Relaxed point defects in Pt6Si5 (P21/m)

Each is one defect in a periodic cell, named by the atoms that it adds and removes. Nearby atoms may have rearranged, and its site needn't be the most stable one. Unless it was free, the lattice is the bulk crystal's, which may come from another functional.

One Pt vacancy (Pt47Si40), relaxed in r2SCAN:
87
Lattice="6.187 -7.0449 -0.0009 12.3739 0 -0.0017 23.8218 0 15.4368" pbc="T T T"
Pt 7.403 -6.164 0.03
Pt 4.947 -4.387 0.005
Pt 11.133 -4.389 0.037
Pt 4.946 -0.895 0.038
Pt 11.134 -0.896 0.004
Si 8.797 -4.377 0.991
Si 15.02 -4.425 0.98
Si 2.61 -0.907 0.992
Si 8.833 -0.858 0.981
Si 5.725 -2.67 1.844
Si 11.912 -2.614 1.843
Si 11.888 -6.164 1.85
Si 18.194 -6.164 2.067
Pt 14.303 -2.725 2.636
Pt 8.116 -2.558 2.637
Pt 14.316 -6.164 2.687
Pt 20.455 -6.164 2.749
Pt 16.701 -4.465 2.748
Pt 10.514 -0.819 2.749
Pt 10.432 -4.362 2.766
Pt 16.619 -0.922 2.765
Si 20.457 -4.354 4.222
Si 14.27 -0.929 4.223
Pt 12.138 -6.164 4.325
Si 14.016 -4.404 4.328
Pt 18.362 -2.732 4.34
Pt 12.175 -2.552 4.341
Si 7.829 -0.88 4.329
Si 16.871 -4.498 5.134
Si 10.684 -0.785 5.134
Si 23.048 -4.367 5.183
Si 16.861 -0.917 5.184
Pt 14.915 -4.394 6.511
Pt 21.081 -4.392 6.503
Pt 14.894 -0.892 6.504
Pt 21.102 -0.89 6.51
Si 25.745 -6.164 6.607
Si 13.352 -2.642 6.552
Si 19.539 -2.642 6.551
Pt 17.308 -6.164 6.726
Si 19.586 -6.164 6.763
Pt 23.427 -6.164 6.906
Pt 17.228 -2.648 6.911
Pt 23.415 -2.635 6.91
Pt 18.959 -4.399 8.528
Pt 25.163 -4.402 8.528
Pt 18.976 -0.882 8.529
Pt 25.146 -0.885 8.527
Si 22.851 -4.411 8.846
Si 29.024 -4.389 8.846
Si 16.664 -0.872 8.847
Si 22.837 -0.895 8.846
Pt 21.282 -6.164 8.897
Pt 27.499 -6.164 8.858
Pt 21.303 -2.656 8.908
Pt 27.49 -2.627 8.907
Si 25.58 -6.164 10.264
Si 31.746 -6.164 10.29
Si 25.566 -2.651 10.257
Si 19.379 -2.633 10.258
Si 28.388 -6.164 11.057
Si 34.55 -6.164 11.094
Pt 24.029 -4.396 11.092
Pt 30.223 -4.383 11.091
Pt 24.036 -0.9 11.092
Pt 30.216 -0.888 11.091
Si 22.068 -2.648 11.165
Si 28.255 -2.636 11.164
Pt 25.702 -6.164 12.687
Pt 31.888 -6.164 12.716
Pt 28.053 -4.462 12.733
Pt 25.735 -2.648 12.673
Pt 31.922 -2.636 12.672
Pt 21.866 -0.822 12.734
Pt 34.246 -4.45 12.767
Pt 28.059 -0.834 12.768
Si 30.45 -4.404 13.599
Si 36.634 -4.407 13.591
Si 24.263 -0.879 13.6
Si 30.447 -0.877 13.592
Si 27.377 -2.652 14.426
Si 33.564 -2.631 14.425
Si 33.539 -6.164 14.488
Si 39.743 -6.164 14.456
Pt 37.406 -6.164 15.423
Pt 37.406 -2.653 15.389
Pt 31.219 -2.63 15.39

One Si vacancy (Pt48Si39), relaxed in r2SCAN:
87
Lattice="6.187 -7.0449 -0.0009 12.3739 0 -0.0017 23.8218 0 15.4368" pbc="T T T"
Pt 4.977 -4.424 0.004
Pt 11.164 -0.859 0.003
Pt 11.169 -4.469 0.063
Pt 4.982 -0.814 0.064
Si 8.845 -4.428 0.968
Si 15.024 -4.408 0.979
Si 2.658 -0.855 0.968
Si 8.837 -0.875 0.98
Si 18.145 -6.164 1.836
Si 5.753 -2.635 1.844
Si 11.94 -2.648 1.843
Si 11.928 -6.164 1.85
Pt 14.305 -6.164 2.683
Pt 20.517 -6.164 2.688
Pt 16.677 -4.412 2.74
Pt 8.155 -2.635 2.695
Pt 14.342 -2.648 2.694
Pt 10.49 -0.871 2.741
Pt 10.467 -4.397 2.773
Pt 16.654 -0.886 2.772
Si 14.035 -4.402 4.318
Si 20.278 -4.4 4.33
Pt 12.182 -2.639 4.342
Pt 18.369 -2.644 4.342
Si 7.848 -0.881 4.319
Si 14.091 -0.883 4.331
Pt 18.373 -6.164 4.362
Pt 24.517 -6.164 4.376
Si 16.788 -4.421 5.156
Si 22.999 -4.394 5.189
Si 10.601 -0.862 5.157
Si 16.812 -0.889 5.189
Pt 14.854 -4.413 6.54
Pt 21.041 -0.87 6.539
Si 19.543 -6.164 6.612
Si 25.651 -6.164 6.611
Pt 21.097 -4.408 6.576
Si 19.518 -2.66 6.637
Si 13.331 -2.623 6.638
Pt 14.91 -0.875 6.577
Pt 17.19 -2.723 6.848
Pt 23.377 -2.56 6.847
Pt 17.192 -6.164 6.883
Pt 23.324 -6.164 6.994
Pt 18.971 -4.461 8.515
Pt 25.043 -4.377 8.495
Pt 18.856 -0.906 8.495
Pt 25.158 -0.822 8.514
Si 29.009 -4.37 8.829
Si 22.822 -0.913 8.829
Pt 27.483 -6.164 8.888
Pt 21.308 -2.727 8.862
Pt 27.495 -2.556 8.861
Si 22.641 -4.729 8.952
Si 16.454 -0.554 8.953
Si 31.977 -6.164 10.147
Si 25.532 -6.164 10.204
Si 19.378 -2.664 10.241
Si 25.565 -2.62 10.24
Pt 34.229 -6.164 10.656
Pt 30.201 -4.499 11.015
Si 22.29 -2.665 11
Si 28.477 -2.618 10.999
Pt 24.014 -0.785 11.016
Pt 24.094 -4.389 11.075
Pt 17.907 -0.894 11.076
Si 28.177 -6.164 11.194
Pt 25.766 -6.164 12.653
Pt 31.874 -6.164 12.655
Pt 28.077 -4.276 12.723
Pt 31.879 -2.676 12.677
Pt 25.692 -2.607 12.678
Pt 21.89 -1.007 12.724
Pt 34.328 -4.191 12.83
Pt 28.141 -1.092 12.831
Si 30.453 -4.415 13.543
Si 24.266 -0.868 13.544
Si 36.657 -4.403 13.553
Si 30.47 -0.88 13.554
Si 33.669 -6.164 14.188
Si 39.794 -6.164 14.369
Si 27.374 -2.634 14.471
Si 33.561 -2.649 14.47
Pt 31.266 -6.164 15.407
Pt 37.467 -6.164 15.392
Pt 31.26 -2.64 15.427
Pt 37.447 -2.643 15.426

One interstitial H atom (HPt24Si20), relaxed in r2SCAN with the lattice free:
45
Lattice="6.1928 -3.5526 -0.0088 7.1403 0 -15.3914 7.1403 7.1051 -15.3914" pbc="T T T"
Pt 16.243 4.401 -28.117
Pt 14.069 4.431 -26.465
Si 12.54 6.201 -25.644
Pt 16.816 2.648 -24.284
Si 15.27 4.427 -24.24
Pt 12.954 4.425 -23.901
Pt 14.666 2.648 -22.302
Si 12.352 2.648 -22.017
Pt 10.815 4.423 -21.905
Si 15.064 0.89 -20.6
Si 11.743 0.842 -19.735
Pt 13.555 2.648 -19.728
Si 11.743 4.454 -19.735
H 9.871 2.648 -18.799
Pt 11.375 2.648 -18.108
Pt 9.024 4.426 -18.142
Si 13.74 -0.904 -17.217
Si 13.825 2.648 -17.219
Si 10.699 0.857 -16.379
Si 10.699 4.439 -16.379
Pt 12.099 -0.904 -15.378
Pt 8.356 0.874 -15.421
Pt 12.105 2.648 -15.421
Pt 8.356 4.423 -15.421
Si 9.753 -0.904 -14.39
Si 9.775 2.648 -14.417
Si 6.688 0.879 -13.559
Si 6.688 4.418 -13.559
Pt 11.422 -0.904 -12.655
Pt 9.103 0.896 -12.725
Pt 11.45 2.648 -12.685
Si 8.859 -0.904 -11.128
Pt 6.929 0.865 -11.073
Si 8.797 2.648 -11.093
Si 5.409 2.648 -10.238
Pt 9.672 -0.904 -8.891
Si 8.13 0.87 -8.849
Pt 5.814 0.872 -8.509
Pt 7.532 -0.904 -6.896
Si 5.214 -0.904 -6.635
Pt 3.675 0.873 -6.513
Si 7.924 -2.699 -5.209
Pt 6.401 -0.904 -4.332
Pt 1.883 0.871 -2.751
Pt 4.21 -0.904 -2.701
